Relaxed structures: amorphous Ga oxide

A learned potential made each cell by melting and quenching, and DFT then relaxed it at 0 K.

A cell of the glass, with its volume free (Ga40O60), relaxed in r2SCAN+rVV10:
100
Lattice="10.6028 0 0 0 10.6028 0 0 0 10.6028" pbc="T T T"
O 9.049 0.966 0.334
O 3.198 10.549 0.34
O 6.606 2.573 0.423
O 9.738 3.359 0.577
Ga 4.844 9.142 0.578
O 5.81 0.107 0.682
Ga 3.247 1.819 0.712
O 1.485 2.392 0.66
O 8.475 6.019 0.732
O 5.23 5.555 0.896
O 9.323 8.6 0.951
O 6.503 8.108 1.136
Ga 8.227 2.275 1.322
Ga 5.841 3.871 1.549
O 3.846 8.208 1.838
O 4.474 2.437 1.954
Ga 0.641 3.261 2.183
O 7.706 3.922 2.291
Ga 5.633 0.94 2.357
O 0.115 5.079 2.417
Ga 4.504 6.487 2.373
Ga 8.865 5.441 2.526
O 1.116 8.059 2.669
Ga 9.936 8.548 2.662
O 7.378 1.336 2.825
O 2.944 5.581 2.758
Ga 6.992 8.006 2.925
O 9.956 2.222 3.104
Ga 1.321 6.287 3.137
Ga 2.698 9.141 3.081
O 8.669 7.241 3.198
O 4.285 0.113 3.345
O 2.096 2.979 3.333
O 5.289 4.514 3.265
O 1.632 0.087 3.417
O 5.789 6.831 3.739
Ga 3.559 4.069 3.825
O 9.48 9.884 3.803
O 6.58 9.432 3.971
Ga 8.277 2.59 4.053
Ga 10.56 0.758 4.31
Ga 2.788 1.316 4.312
O 8.57 4.847 4.384
O 3.591 8.267 4.517
Ga 6.619 4.89 4.603
O 6.718 3.065 4.897
O 0.908 6.37 4.936
Ga 7.953 10.303 4.885
O 3.896 2.647 5.025
Ga 4.852 9.715 4.992
O 8.897 1.28 5.308
O 3.584 5.336 5.371
Ga 4.7 6.893 5.442
O 1.156 1.446 5.634
O 3.495 0.163 5.767
O 6.164 0.473 5.814
Ga 5.445 2.19 5.858
Ga 9.478 5.126 6.017
O 0.42 4.097 6.137
O 6.183 5.828 6.135
O 0.57 9.423 6.136
Ga 1.947 5.219 6.17
Ga 0.615 7.662 6.282
O 5.154 8.391 6.525
O 9.489 6.929 6.582
O 7.967 9.373 6.591
Ga 1.955 10.475 6.691
O 8.159 4.177 6.886
Ga 0.987 2.586 7.198
O 1.776 6.651 7.389
O 5.526 2.929 7.502
Ga 6.868 10.543 7.491
Ga 8.284 7.867 7.619
O 2.297 3.996 7.833
Ga 6.676 5.111 7.895
O 2.054 1.239 8.058
Ga 8.36 2.832 8.129
Ga 4.405 8.887 8.112
O 2.617 9.267 8.129
O 10.17 2.462 8.448
Ga 4.033 3.517 8.365
O 7.465 1.291 8.58
O 4.88 5.185 8.58
O 5.407 10.388 8.599
O 7.3 6.749 8.709
Ga 1.471 5.598 8.93
O 10.305 5.5 8.983
O 8.387 8.913 9.212
O 7.636 4.103 9.292
Ga 2.208 10.52 9.409
O 4.638 7.979 9.709
O 0.45 0.014 9.829
Ga 5.879 1.35 9.778
O 4.191 2.31 9.767
Ga 4.303 6.167 10.005
Ga 9.122 4.803 10.131
Ga 10.577 1.87 10.201
O 2.572 5.752 10.309
Ga 9.452 9.91 10.326
Ga 7.836 7.566 10.525

A cell of the glass, with its volume free (Ga40O60), relaxed in r2SCAN+rVV10:
100
Lattice="10.486 0 0 0 10.486 0 0 0 10.486" pbc="T T T"
O 9.29 3.986 0.042
O 1.819 2.411 0.246
O 6.649 5.496 0.23
Ga 5.601 7.189 0.332
Ga 8.5 5.564 0.426
O 7.129 8.266 0.396
O 5.525 0.655 0.457
O 4.357 8.642 0.5
Ga 3.738 10.4 0.561
Ga 2.928 3.862 0.718
O 1.32 4.925 0.689
Ga 0.171 3.124 0.93
Ga 0.383 10.135 0.873
O 4.767 3.438 0.953
Ga 2.736 7.706 0.971
O 2.094 9.503 1.229
O 4.187 6.351 1.271
O 10.153 1.32 1.398
Ga 8.325 1.174 1.529
Ga 5.366 1.906 1.84
O 9.938 8.848 1.854
Ga 8.126 8.38 2.001
O 3.616 1.065 2.054
O 7.194 2.533 2.071
O 8.49 6.406 2.124
O 7.514 10.204 2.365
O 1.647 7.096 2.484
O 0.306 3.758 2.692
O 2.981 4.354 2.668
Ga 4.388 5.519 2.844
Ga 1.372 5.277 2.932
Ga 0.653 8.439 3.359
Ga 2.912 0.23 3.524
O 6.903 8.069 3.484
Ga 7.7 5.651 3.599
O 5.67 1.336 3.746
O 5.946 4.898 3.658
O 1.181 10.172 3.743
Ga 6.204 9.937 3.751
O 9.144 1.746 3.967
Ga 7.39 2.517 3.996
O 4.297 9.424 4.092
O 8.399 4.094 4.242
Ga 10.142 3.491 4.376
O 4.057 6.409 4.497
O 9.687 8.746 4.594
Ga 9.517 0.16 4.739
O 0.658 5.315 4.727
O 2.956 1.524 4.845
Ga 7.93 8.236 5.074
O 7.619 10.289 5.129
O 8.346 6.437 5.203
O 1.79 7.881 5.239
Ga 3.678 8.061 5.243
Ga 4.732 1.904 5.392
Ga 5.016 5.046 5.383
O 6.447 2.838 5.6
O 0.397 2.889 5.948
O 4.029 3.612 5.918
Ga 1.666 1.451 6.198
O 6.485 8.471 6.214
O 0.049 0.274 6.281
Ga 1.184 6.138 6.307
Ga 0.96 9.126 6.435
O 5.168 0.603 6.672
Ga 7.839 5.573 6.735
O 5.992 5.743 6.707
O 2.39 10.231 6.863
Ga 6.921 10.207 6.989
O 2.878 5.651 7.064
O 3.998 8.153 7.148
O 8.416 3.967 7.342
O 0.308 7.617 7.31
Ga 6.948 2.791 7.378
Ga 10.204 3.473 7.597
O 7.785 1.231 7.694
O 2.354 2.377 7.731
Ga 3.513 3.827 7.716
Ga 6.039 7.506 7.703
Ga 4.04 10.06 7.78
O 0.476 5.108 7.956
O 8.662 9.413 7.964
O 7.812 6.808 8.098
O 5.523 3.372 8.369
Ga 3.365 6.775 8.438
Ga 9.313 7.798 8.482
O 5.883 9.433 8.541
Ga 9.282 0.537 8.734
O 10.367 2.071 8.712
O 5.087 6.702 9.078
Ga 1.658 1.339 9.188
O 3.266 0.32 9.311
O 3.538 4.595 9.459
O 0.452 10.279 9.507
Ga 0.756 5.819 9.683
O 2.102 7.172 9.717
Ga 5.423 4.35 9.924
O 9.695 6.81 10.028
Ga 6.651 9.95 10.16
O 8.212 0.428 10.292

A cell of the glass, with its volume free (Ga40O60), relaxed in r2SCAN+rVV10:
100
Lattice="10.6059 0 0 0 10.6059 0 0 0 10.6059" pbc="T T T"
Ga 5.406 4.215 0.014
O 6.802 9.772 0.095
O 4.125 2.919 0.193
O 5.047 5.939 0.292
Ga 7.772 8.131 0.607
Ga 0.197 8.609 0.649
O 1.457 2.429 0.806
O 4.235 9.809 0.932
O 7.07 3.724 0.952
Ga 8.393 5.11 1.016
O 0.213 6.834 0.989
O 8.462 0.91 1.306
O 5.653 1.253 1.647
Ga 1.693 4.118 1.704
O 1.209 9.878 1.659
Ga 5.086 6.692 1.914
O 6.408 8.024 1.919
O 9.135 8.669 1.948
Ga 1.077 1.108 1.985
Ga 7.235 2.119 1.984
Ga 4.136 2.266 2.087
Ga 5.894 9.909 2.116
O 3.563 7.584 2.446
Ga 3.026 9.496 2.375
O 3.35 3.966 2.504
O 8.446 5.918 2.656
O 2.781 1.075 2.835
Ga 9.095 10.386 2.831
O 10.229 1.314 3.113
O 0.512 4.245 3.065
O 5.465 5.551 3.392
O 7.318 10.268 3.376
O 4.655 9.918 3.521
Ga 9.294 7.609 3.557
O 7.363 2.298 3.807
Ga 7.168 5.739 4.02
O 4.637 2.484 4.067
O 2.314 9.005 4.116
Ga 3.734 4.249 4.337
O 0.203 7.032 4.337
Ga 3.285 7.451 4.268
O 9.789 9.376 4.319
Ga 0.866 5.373 4.431
O 2.719 5.79 4.623
Ga 2.924 1.39 4.74
O 7.777 7.325 4.737
Ga 7.247 0.679 4.927
Ga 10.391 1.663 4.934
Ga 6.161 3.197 5.031
Ga 0.834 9.257 5.148
O 1.249 0.582 5.253
O 2.36 3.082 5.27
O 7.578 4.438 5.287
Ga 4.932 9.684 5.281
O 8.892 0.876 5.713
O 4.399 7.982 5.731
O 4.937 4.448 5.833
O 10.259 3.166 5.976
O 6.642 9.722 6.008
O 3.879 0.425 6.067
O 6.383 1.831 6.269
O 0.931 5.201 6.351
Ga 7.514 8.024 6.396
Ga 8.829 4.171 6.654
O 1.332 8.295 6.711
Ga 1.438 3.481 6.868
Ga 1.728 6.566 7.214
O 9.029 8.62 7.217
Ga 9.038 10.473 7.202
O 8.625 5.739 7.539
Ga 4.435 4.683 7.565
Ga 4.569 7.832 7.601
O 0.184 10.443 7.646
O 6.353 7.307 7.72
O 3.505 6.337 7.804
Ga 3.862 0.638 7.873
Ga 6.861 1.86 8.036
O 3.14 3.478 7.966
O 8.318 3.05 8.207
Ga 0.069 8.493 8.228
O 7.862 0.382 8.506
O 4.338 9.442 8.469
O 0.776 3.16 8.59
O 0.537 6.688 8.643
O 5.911 4.501 8.739
Ga 7.231 5.911 8.671
O 5.325 1.226 8.907
O 2.581 1.129 9.094
Ga 0.965 0.319 9.235
Ga 9.777 2.914 9.418
Ga 2.471 3.032 9.747
O 1.161 9.136 9.686
O 10.087 1.167 9.981
Ga 5.138 10.244 10.018
O 9.225 8.944 10.091
Ga 8.5 0.075 10.24
Ga 0.503 5.741 10.196
O 7.798 6.429 10.389
O 9.743 4.391 10.56
O 2.012 4.769 10.575

A cell of the glass, with its volume free (Ga40O60), relaxed in r2SCAN+rVV10:
100
Lattice="10.5921 0 0 0 10.5921 0 0 0 10.5921" pbc="T T T"
O 5.017 9.451 0.067
O 10.398 4.157 0.211
O 5.847 4.063 0.304
Ga 0.589 0.651 0.493
O 3.037 3.747 0.556
Ga 4.394 5.176 0.577
O 7.71 9.902 0.637
Ga 8.6 6.11 0.69
Ga 5.954 0.332 0.836
O 4.55 1.603 0.778
Ga 1.445 4.857 0.77
O 10.355 9.614 0.786
O 9.804 1.732 1.12
O 7.133 7.297 1.151
O 7.114 1.755 1.293
O 1.718 6.549 1.481
O 1.922 0.983 1.629
Ga 0.395 7.981 1.593
Ga 6.827 3.503 1.759
O 8.353 4.572 1.754
Ga 3.147 2.249 1.854
Ga 9.825 3.404 1.978
Ga 8.533 0.93 2.159
O 4.276 5.584 2.346
Ga 7.354 8.771 2.318
O 9.54 7.044 2.413
O 0.856 4.111 2.543
O 5.995 10.145 2.546
Ga 2.984 7.012 2.825
O 1.654 8.522 2.885
O 8.547 9.986 3.147
O 8.861 2.433 3.388
O 3.565 3.058 3.444
O 4.422 8.026 3.405
O 6.323 3.677 3.506
Ga 4.637 9.829 3.664
Ga 4.713 4.543 3.846
O 7.261 7.706 3.868
O 3.222 0.384 3.991
Ga 8.865 6.784 4.142
Ga 1.725 9.853 4.093
O 0.253 0.307 4.207
Ga 1.375 4.548 4.244
O 2.616 5.947 4.344
Ga 7.853 3.382 4.67
Ga 9.337 9.915 4.768
O 8.484 5.156 4.924
Ga 5.77 7.589 4.945
Ga 3.173 2.098 5.077
O 1.49 2.916 5.139
O 5.221 5.826 5.124
O 9.661 8.177 5.289
O 5.235 9.417 5.401
O 0.446 5.66 5.451
Ga 0.086 1.662 5.599
O 2.347 8.713 5.562
O 4.397 3.385 5.885
O 6.916 2.462 6.029
O 9.389 3.003 6.028
Ga 1.909 6.857 5.964
O 9.151 0.475 6.156
Ga 3.651 9.734 6.407
O 3.885 0.985 6.465
Ga 9.705 4.83 6.472
O 1.316 0.715 6.624
Ga 4.682 5.027 6.696
O 6.643 7.677 6.658
Ga 5.395 1.932 6.945
O 2.984 5.691 7.064
Ga 8.095 1.557 7.183
Ga 9.794 8.003 7.17
O 8.995 6.33 7.366
O 0.941 7.447 7.541
O 6.602 0.41 7.623
Ga 6.26 9.204 7.647
O 6.095 5.086 7.845
O 0.177 4.113 7.919
O 4.346 9.028 7.964
Ga 7.302 6.513 8.086
Ga 1.783 1.383 8.191
Ga 1.925 4.636 8.162
O 2.717 3.017 8.444
O 9.364 9.302 8.352
O 5.436 2.632 8.682
O 8.265 2.725 8.723
O 7.021 8.148 9.096
Ga 6.775 3.914 9.21
O 3.096 0.656 9.275
Ga 9.987 3.133 9.327
O 0.369 1.511 9.393
Ga 1.1 7.319 9.395
Ga 3.506 9.472 9.595
Ga 3.952 2.304 9.734
O 7.844 5.448 9.662
O 1.833 5.661 9.663
O 4.512 6.63 10.13
O 1.944 8.751 10.078
Ga 8.981 9.057 10.106
O 9.966 7.289 10.423
Ga 5.852 7.771 10.502

A cell of the glass, with its volume free (Ga40O60), relaxed in r2SCAN+rVV10:
100
Lattice="10.6441 0 0 0 10.6441 0 0 0 10.6441" pbc="T T T"
Ga 3.119 1.851 0.092
O 4.665 7.368 0.345
O 4.628 4.643 0.422
O 9.776 4.292 0.495
O 0.051 10.054 0.559
O 8.365 0.53 0.684
Ga 9.071 9.087 0.737
Ga 10.071 1.165 0.842
Ga 1.856 9.761 0.768
O 4.768 2.008 0.908
O 7.274 3.535 1.032
Ga 2.901 4.624 0.992
O 2.172 6.269 1.113
O 2.234 0.855 1.307
O 7.562 6.035 1.38
O 9.849 7.57 1.613
Ga 6.265 10.002 1.791
Ga 3.691 7.614 1.88
O 0.14 2.278 2.103
O 7.731 8.971 2.112
Ga 0.772 6.786 2.189
O 1.964 8.55 2.171
Ga 9.793 3.826 2.359
O 4.667 9.227 2.451
O 2.807 3.627 2.597
Ga 5.036 2.086 2.735
Ga 7.062 4.613 2.653
Ga 8.181 7.266 2.696
Ga 1.855 1.776 2.97
O 6.354 0.79 3.086
O 0.04 5.286 3.105
O 5.483 3.773 3.368
O 3.816 6.524 3.376
O 8.439 3.777 3.521
Ga 3.937 4.717 3.623
O 1.073 0.174 3.741
O 3.683 1.213 3.657
O 6.915 6.277 3.776
Ga 1.274 9.03 4.032
Ga 4.16 10.093 4.04
O 1.212 7.145 4.217
O 9.231 7.714 4.288
O 1.33 2.425 4.675
Ga 10.245 6.104 4.771
Ga 6.826 0.579 4.912
O 2.977 8.96 4.852
Ga 2.993 7.077 5.137
O 5.522 9.945 5.303
O 3.232 4.916 5.357
O 8.493 10.614 5.378
Ga 1.082 0.709 5.577
Ga 7.158 6.261 5.582
Ga 1.635 3.847 5.655
Ga 8.942 8.87 5.743
O 0.358 9.437 5.713
O 8.861 5.739 5.981
O 4.647 6.982 6.04
O 7.002 1.993 6.092
O 0.52 5.165 6.148
O 7.208 8.005 6.494
O 2.677 0.661 6.644
O 6.395 4.987 6.623
Ga 5.405 8.567 6.63
Ga 8.698 1.602 6.723
O 10.565 1.445 6.825
Ga 4.594 5.136 6.829
O 1.997 7.187 7.022
O 4.796 3.241 7.209
Ga 0.671 8.417 7.257
O 2.082 3.552 7.422
O 9.526 8.096 7.386
Ga 3.352 2.222 7.466
Ga 9.461 4.995 7.566
Ga 6.672 3.289 7.652
O 8.632 3.324 7.681
Ga 1.93 5.476 7.88
O 4.558 9.437 8.009
O 8.621 0.429 8.24
Ga 2.91 10.243 8.34
O 3.728 5.61 8.439
O 1.048 9.822 8.428
Ga 10.452 0.556 8.484
Ga 7.942 7.654 8.516
O 0.372 5.054 8.763
O 6.035 7.434 8.862
O 3.314 1.289 9.049
O 8.612 5.982 8.982
O 6.493 1.965 9.164
O 6.453 4.577 9.34
Ga 7.419 0.382 9.704
O 0.035 1.822 9.811
Ga 5.126 5.944 9.752
Ga 4.954 8.798 9.8
O 8.231 8.982 9.762
Ga 0.374 3.646 9.942
O 3.074 9.408 10.099
Ga 5.903 3.149 10.536
O 2.132 3.436 10.482
Ga 8.069 5.005 10.544
O 5.936 10.169 10.609

A cell of the glass, with its volume free (Ga40O60), relaxed in r2SCAN+rVV10:
100
Lattice="10.5494 0 0 0 10.5494 0 0 0 10.5494" pbc="T T T"
O 3.796 5.921 0.023
Ga 2.795 1.559 0.253
O 0.957 0.563 0.398
O 2.097 3.49 0.622
Ga 3.891 4.167 0.596
O 5.93 8.446 0.622
O 3.515 10.352 0.72
O 6.265 5.634 0.783
Ga 2.284 8.904 0.802
O 7.174 2.05 1.117
Ga 8.847 2.801 1.056
Ga 9.694 8.211 1.169
Ga 5.009 6.921 1.255
O 8.778 9.865 1.418
O 8.351 4.525 1.598
Ga 10.533 0.139 1.892
O 0.415 4.78 1.916
O 3.521 7.891 1.947
O 0.799 8.861 1.863
Ga 6.954 9.511 1.892
O 5.63 0.242 2.051
O 2.564 1.671 2.215
O 10.07 2.091 2.314
Ga 1.258 3.071 2.345
O 4.634 4.113 2.3
O 8.763 7.153 2.296
Ga 6.525 4.72 2.408
Ga 3.881 0.434 2.675
Ga 9.611 5.619 2.849
Ga 6.394 1.734 2.917
O 5.847 6.317 3.267
O 7.763 0.729 3.636
O 6.74 8.813 3.594
O 0.217 0.213 3.75
O 6.908 3.383 3.668
Ga 3.917 3.333 3.847
Ga 3.228 8.078 3.755
O 4.704 1.686 3.898
O 2.072 3.676 3.908
O 2.873 9.888 3.863
Ga 9.39 1.371 4.187
O 3.036 6.307 4.231
Ga 7.41 7.144 4.196
O 8.371 5.501 4.271
O 0.304 6.397 4.313
Ga 1.673 5.255 4.84
O 9.643 3.027 4.931
Ga 4.837 6.2 4.93
Ga 7.584 9.872 4.957
Ga 1.545 10.519 4.997
Ga 7.975 3.94 5.134
O 4.48 8.101 5.131
O 8.593 8.247 5.175
O 4.516 4.376 5.28
Ga 10.256 7.64 5.55
O 8.929 0.383 5.776
O 6.424 6.508 5.93
O 1.696 1.56 5.99
O 0.746 9.155 6.013
O 6.281 10.176 6.309
Ga 0.271 2.91 6.434
O 1.303 4.509 6.478
Ga 4.744 9.166 6.565
O 7.034 3.571 6.652
Ga 5.188 3.82 6.93
O 3.221 10.081 7.085
Ga 9.92 10.325 7.179
O 9.521 4.115 7.316
O 10.071 7.006 7.298
Ga 3.019 1.398 7.38
O 4.605 2.203 7.379
O 2.469 7.182 7.412
O 10.104 1.663 7.704
Ga 6.099 6.699 7.751
Ga 0.182 5.398 7.906
O 4.758 5.382 7.952
Ga 1.991 8.85 7.959
O 8.48 9.378 8.026
Ga 6.955 10.454 8.037
Ga 8.233 3.108 8.125
O 5.293 8.343 8.171
O 0.673 10.021 8.462
O 7.613 1.481 8.704
Ga 9.037 7.723 8.705
Ga 3.145 6.169 8.796
O 7.503 6.685 8.923
O 2.211 1.758 8.993
O 1.569 5.173 9.12
Ga 0.422 1.278 9.324
O 5.659 0.196 9.363
O 7.131 3.774 9.488
O 2.981 8.451 9.676
O 9.621 5.424 9.758
Ga 6.238 2.015 9.997
O 10.201 8.009 10.036
Ga 4.735 9.297 9.958
O 10.048 2.821 10.183
Ga 7.804 5.327 10.278
O 4.497 2.545 10.481
Ga 0.516 4.502 10.543
